Relaxed structures: Pm-3m CsPbBr3(100) on Fd-3m Ge(100)

1 cell of CsPbBr3(100) on 2 of Ge(100), with [001] along [001]; the film is strained by −3.8% and −3.8% in the plane and +1.4% along its normal. The learned potential PET-MAD placed the film on the substrate, for up to three pairs of terminations. DFT then relaxed up to 6 Å on each side of the interface, with the rest of the substrate held and the rest of the film rigid, and the same atoms of each slab alone.

The interface (12 Br, 4 Cs, 32 Ge, 4 H and 4 Pb atoms), relaxed in r2SCAN+rVV10:
56
Lattice="4.0008 4.0008 0 -4.0008 4.0008 0 0 0 60.48" pbc="T T F"
H -1.188 2.007 7.182
H 1.194 2.016 7.177
H -1.188 6.008 7.182
H 1.194 6.016 7.177
Ge 0.005 2.009 8.121
Ge 0.005 6.01 8.121
Ge 0.003 0.008 9.498
Ge 0.003 4.009 9.498
Ge -1.997 4.005 10.908
Ge 2.004 4.005 10.908
Ge -2 2.005 12.329
Ge 2.001 2.005 12.329
Ge 0 2 13.745
Ge 0 6.001 13.745
Ge 0 0 15.16
Ge 0 4.001 15.16
Ge -2 4.001 16.574
Ge 2 4.001 16.574
Ge -2 2 17.989
Ge 2 2 17.989
Ge 0 2 19.403
Ge 0 6.001 19.403
Ge 0 0 20.818
Ge 0 4.001 20.818
Ge -2 4.001 22.232
Ge 2 4.001 22.232
Ge -2 2 23.647
Ge 2 2 23.647
Ge -0.002 2.005 25.007
Ge 0.002 6.002 25.121
Ge -0.019 0.087 26.479
Ge 0.012 3.917 26.489
Ge -1.998 4.101 27.879
Ge 2.01 3.925 27.968
Ge 1.206 6.042 29.025
Ge -1.397 5.975 29.429
Br -1.561 2.348 31.245
Pb -2.66 5.207 31.997
Br -0.853 7.026 33.048
Br -2.892 5.029 35.281
Cs 1.188 5.067 35.623
Br -0.847 3.061 38.26
Pb -2.847 5.061 38.26
Br -0.847 7.062 38.26
Br -2.847 5.061 41.241
Cs 1.154 5.061 41.241
Br -0.847 3.061 44.222
Pb -2.847 5.061 44.222
Br -0.847 7.062 44.222
Br -2.847 5.061 47.202
Cs 1.154 5.061 47.202
Br -0.86 3.052 50.014
Br -0.853 7.075 50.014
Pb -2.846 5.069 50.319
Cs 1.153 5.064 52.6
Br -2.861 5.064 53.254

The strained slab of Pm-3m CsPbBr3(100) alone (12 Br, 4 Cs and 4 Pb atoms), relaxed in r2SCAN+rVV10:
20
Lattice="4.0008 4.0008 0 -4.0008 4.0008 0 0 0 34.56" pbc="T T F"
Pb -2.844 5.077 6.819
Br -0.845 3.075 7.303
Br -0.846 7.077 7.313
Br -2.846 5.073 9.732
Cs 1.162 5.073 9.849
Br -0.846 3.076 12.747
Pb -2.846 5.077 12.747
Br -0.846 7.077 12.747
Br -2.846 5.077 15.728
Cs 1.155 5.077 15.728
Br -0.846 3.076 18.709
Pb -2.846 5.077 18.709
Br -0.846 7.077 18.709
Br -2.846 5.077 21.69
Cs 1.155 5.077 21.69
Br -0.858 3.068 24.502
Br -0.852 7.091 24.501
Pb -2.845 5.084 24.807
Cs 1.155 5.08 27.087
Br -2.86 5.08 27.741

The interface (12 Br, 4 Cs, 32 Ge, 4 H and 4 Pb atoms), relaxed in r2SCAN+rVV10:
56
Lattice="4.0008 4.0008 0 -4.0008 4.0008 0 0 0 60.48" pbc="T T F"
H -1.188 2.007 7.559
H 1.194 2.016 7.554
H -1.188 6.008 7.559
H 1.194 6.016 7.554
Ge 0.005 2.009 8.498
Ge 0.005 6.01 8.498
Ge 0.003 0.008 9.876
Ge 0.003 4.009 9.876
Ge -1.997 4.005 11.285
Ge 2.004 4.005 11.285
Ge -2 2.005 12.706
Ge 2.001 2.005 12.706
Ge 0 2 14.122
Ge 0 6.001 14.122
Ge 0 0 15.537
Ge 0 4.001 15.537
Ge -2 4.001 16.951
Ge 2 4.001 16.951
Ge -2 2 18.366
Ge 2 2 18.366
Ge 0 2 19.78
Ge 0 6.001 19.78
Ge 0 0 21.195
Ge 0 4.001 21.195
Ge -2 4.001 22.609
Ge 2 4.001 22.609
Ge -2 2 24.024
Ge 2 2 24.024
Ge -0.003 2.002 25.383
Ge 0.003 6.001 25.494
Ge 0.027 0.081 26.857
Ge 0.005 3.92 26.866
Ge -2.01 3.866 28.339
Ge 2.009 4.075 28.281
Ge -1.095 5.985 29.286
Ge 1.407 5.929 29.838
Br 2.281 2.38 31.968
Cs -1.146 2.889 32.879
Pb 2.737 2.776 34.969
Br 0.754 0.796 35.436
Br 0.812 4.856 35.375
Cs -1.249 2.798 38.009
Br 2.751 2.798 38.009
Br 0.751 0.798 40.99
Pb 2.751 2.798 40.99
Br 0.751 4.799 40.99
Cs -1.249 2.798 43.971
Br 2.751 2.798 43.971
Br 0.751 0.798 46.952
Pb 2.751 2.798 46.952
Br 0.751 4.799 46.952
Cs -1.242 2.793 49.852
Br 2.748 2.794 49.964
Br 0.752 0.798 52.381
Br 0.751 4.795 52.388
Pb 2.756 2.8 52.887

The strained slab of Pm-3m CsPbBr3(100) alone (12 Br, 4 Cs and 4 Pb atoms), relaxed in r2SCAN+rVV10:
20
Lattice="4.0008 4.0008 0 -4.0008 4.0008 0 0 0 34.56" pbc="T T F"
Br 2.722 2.798 6.852
Cs -1.27 2.796 7.487
Pb 2.727 2.796 9.803
Br 0.727 0.796 10.038
Br 0.726 4.796 10.036
Cs -1.273 2.793 12.868
Br 2.728 2.793 12.868
Br 0.727 0.792 15.849
Pb 2.728 2.793 15.849
Br 0.727 4.793 15.849
Cs -1.273 2.793 18.829
Br 2.728 2.793 18.829
Br 0.727 0.792 21.81
Pb 2.728 2.793 21.81
Br 0.727 4.793 21.81
Cs -1.266 2.788 24.711
Br 2.724 2.789 24.822
Br 0.728 0.793 27.239
Br 0.727 4.79 27.246
Pb 2.732 2.795 27.746
